Relaxed surfaces of NdOs4P12 (Im-3)

Miller indices refer to the conventional cell with roughly a = 8.1 Å. A slab's termination, or an adsorbate's site, needn't be the most stable one. Unless it was free, the lattice is the bulk crystal's, which may come from another functional.

A (100) slab (2 Nd, 8 Os and 24 P atoms), relaxed in RPBE with the first 17 atoms held:
34
Lattice="8.1664 0 0 0 8.1664 0 0 0 22.5169" pbc="T T F"
P 1.119 2.944 6.522
P 7.047 2.944 6.522
P 1.119 5.222 6.522
P 7.047 5.222 6.522
Nd 0 0 6.844
P 2.994 0 7.898
P 5.172 0 7.898
P 4.083 3.024 7.886
P 4.083 5.142 7.886
Os 2.042 2.042 8.552
Os 6.125 2.042 8.552
Os 2.042 6.125 8.552
Os 6.125 6.125 8.552
P 0 1.17 9.424
P 1.17 4.083 9.423
P 6.997 4.083 9.423
P 0 6.996 9.424
P 2.88 1.187 10.638
P 5.286 1.187 10.638
Nd 4.083 4.083 10.607
P 2.88 6.979 10.638
P 5.286 6.979 10.638
P 0 1.139 11.819
P 1.158 4.083 11.83
P 7.009 4.083 11.83
P 0 7.027 11.819
Os 2.09 2.011 12.594
Os 6.076 2.011 12.594
Os 2.09 6.155 12.594
Os 6.076 6.155 12.594
P 4.083 2.987 13.348
P 4.083 5.179 13.348
P 2.929 0 13.381
P 5.237 0 13.381

A (100) slab (2 Nd, 8 Os and 24 P atoms), relaxed in RPBE with the first 17 atoms held:
34
Lattice="8.1664 0 0 0 8.1664 0 0 0 22.5169" pbc="T T F"
P 2.929 0 6.682
P 5.238 0 6.682
P 4.083 2.986 6.696
P 4.083 5.181 6.696
Os 2.098 2.012 7.469
Os 6.069 2.012 7.469
Os 2.098 6.155 7.469
Os 6.069 6.155 7.469
P 0 1.17 8.254
P 1.17 4.083 8.253
P 6.997 4.083 8.253
P 0 6.996 8.254
P 2.913 1.17 9.424
P 5.254 1.17 9.424
Nd 4.083 4.083 9.424
P 2.913 6.997 9.424
P 5.254 6.997 9.424
P 0 1.192 10.591
P 1.162 4.083 10.618
P 7.005 4.083 10.618
P 0 6.974 10.591
Os 2.043 2.026 11.546
Os 6.124 2.026 11.546
Os 2.043 6.14 11.546
Os 6.124 6.14 11.546
P 2.987 0 12.148
P 5.179 0 12.148
P 4.083 3.024 12.173
P 4.083 5.143 12.173
Nd 0 0 13.176
P 1.12 2.937 13.541
P 7.046 2.937 13.541
P 1.12 5.229 13.541
P 7.046 5.229 13.541

A (100) slab with H added as an adsorbate (1 H, 2 Nd, 8 Os and 24 P atoms), relaxed in RPBE with the first 17 atoms held:
35
Lattice="8.1664 0 0 0 8.1664 0 0 0 22.5169" pbc="T T F"
P 2.929 0 6.682
P 5.238 0 6.682
P 4.083 2.986 6.696
P 4.083 5.181 6.696
Os 2.098 2.012 7.469
Os 6.069 2.012 7.469
Os 2.098 6.155 7.469
Os 6.069 6.155 7.469
P 0 1.17 8.254
P 1.17 4.083 8.253
P 6.997 4.083 8.253
P 0 6.996 8.254
P 2.913 1.17 9.424
P 5.254 1.17 9.424
Nd 4.083 4.083 9.424
P 2.913 6.997 9.424
P 5.254 6.997 9.424
P 8.162 1.208 10.582
P 1.161 4.099 10.598
P 7.001 4.073 10.605
P 8.165 6.963 10.578
Os 2.025 2.048 11.546
Os 6.133 2.035 11.537
Os 2.03 6.135 11.539
Os 6.115 6.132 11.555
P 2.976 0 12.203
P 5.143 0.004 12.183
P 4.084 3.023 12.165
P 4.069 5.141 12.169
Nd 8.076 8.144 13.117
P 7.125 5.111 13.392
P 1.094 2.996 13.462
P 1.185 5.259 13.613
P 6.98 2.859 13.67
H 1.619 2.581 14.734

A (100) slab with H added as an adsorbate (1 H, 2 Nd, 8 Os and 24 P atoms), relaxed in RPBE with the first 17 atoms held:
35
Lattice="8.1664 0 0 0 8.1664 0 0 0 22.5169" pbc="T T F"
P 1.119 2.944 6.522
P 7.047 2.944 6.522
P 1.119 5.222 6.522
P 7.047 5.222 6.522
Nd 0 0 6.844
P 2.994 0 7.898
P 5.172 0 7.898
P 4.083 3.024 7.886
P 4.083 5.142 7.886
Os 2.042 2.042 8.552
Os 6.125 2.042 8.552
Os 2.042 6.125 8.552
Os 6.125 6.125 8.552
P 0 1.17 9.424
P 1.17 4.083 9.423
P 6.997 4.083 9.423
P 0 6.996 9.424
P 2.888 1.184 10.635
Nd 4.075 4.083 10.601
P 2.888 6.982 10.635
P 5.295 1.203 10.654
P 5.295 6.963 10.654
P 8.164 1.135 11.819
P 7 4.083 11.811
P 8.164 7.031 11.819
P 1.143 4.083 11.852
Os 2.084 1.997 12.599
Os 6.084 2.026 12.59
Os 6.084 6.14 12.59
Os 2.084 6.169 12.599
P 4.081 2.982 13.34
P 4.081 5.185 13.34
P 2.911 0 13.372
P 5.278 0 13.573
H 5.409 0 15.005

A (100) slab with OH added as an adsorbate (1 H, 2 Nd, 1 O, 8 Os and 24 P atoms), relaxed in RPBE with the first 17 atoms held:
36
Lattice="8.1664 0 0 0 8.1664 0 0 0 22.5169" pbc="T T F"
P 2.929 0 6.682
P 5.238 0 6.682
P 4.083 2.986 6.696
P 4.083 5.181 6.696
Os 2.098 2.012 7.469
Os 6.069 2.012 7.469
Os 2.098 6.155 7.469
Os 6.069 6.155 7.469
P 0 1.17 8.254
P 1.17 4.083 8.253
P 6.997 4.083 8.253
P 0 6.996 8.254
P 2.913 1.17 9.424
P 5.254 1.17 9.424
Nd 4.083 4.083 9.424
P 2.913 6.997 9.424
P 5.254 6.997 9.424
P 0.009 1.204 10.582
P 1.169 4.077 10.606
P 7.008 4.104 10.603
P 0.001 6.969 10.588
Os 2.044 2.036 11.527
Os 6.145 2.052 11.545
Os 6.133 6.138 11.545
Os 2.041 6.135 11.558
P 3.008 0.003 12.181
P 5.179 0.003 12.189
P 4.087 3.027 12.163
P 4.09 5.143 12.17
Nd 0.024 0.003 13.139
P 7.106 2.989 13.424
P 1.05 5.147 13.443
P 1.195 2.881 13.635
P 6.97 5.244 13.629
O 6.561 2.233 14.849
H 6.981 2.653 15.624

A (100) slab with OH added as an adsorbate (1 H, 2 Nd, 1 O, 8 Os and 24 P atoms), relaxed in RPBE with the first 17 atoms held:
36
Lattice="8.1664 0 0 0 8.1664 0 0 0 22.5169" pbc="T T F"
P 2.929 0 6.682
P 5.238 0 6.682
P 4.083 2.986 6.696
P 4.083 5.181 6.696
Os 2.098 2.012 7.469
Os 6.069 2.012 7.469
Os 2.098 6.155 7.469
Os 6.069 6.155 7.469
P 0 1.17 8.254
P 1.17 4.083 8.253
P 6.997 4.083 8.253
P 0 6.996 8.254
P 2.913 1.17 9.424
P 5.254 1.17 9.424
Nd 4.083 4.083 9.424
P 2.913 6.997 9.424
P 5.254 6.997 9.424
P 0.005 1.195 10.583
P 1.156 4.064 10.606
P 6.994 4.084 10.612
P -0.001 6.984 10.585
Os 6.141 2.033 11.519
Os 6.13 6.153 11.527
Os 2.048 2.015 11.552
Os 2.049 6.144 11.565
P 4.099 3.02 12.151
P 4.102 5.141 12.179
P 2.945 8.165 12.21
P 5.26 0 12.393
Nd 8.116 0.025 13.187
P 0.907 4.966 13.157
P 6.967 5.187 13.582
P 1.153 2.852 13.656
P 6.946 2.855 13.658
O 5.563 8.162 14.12
H 5.446 0.915 14.45
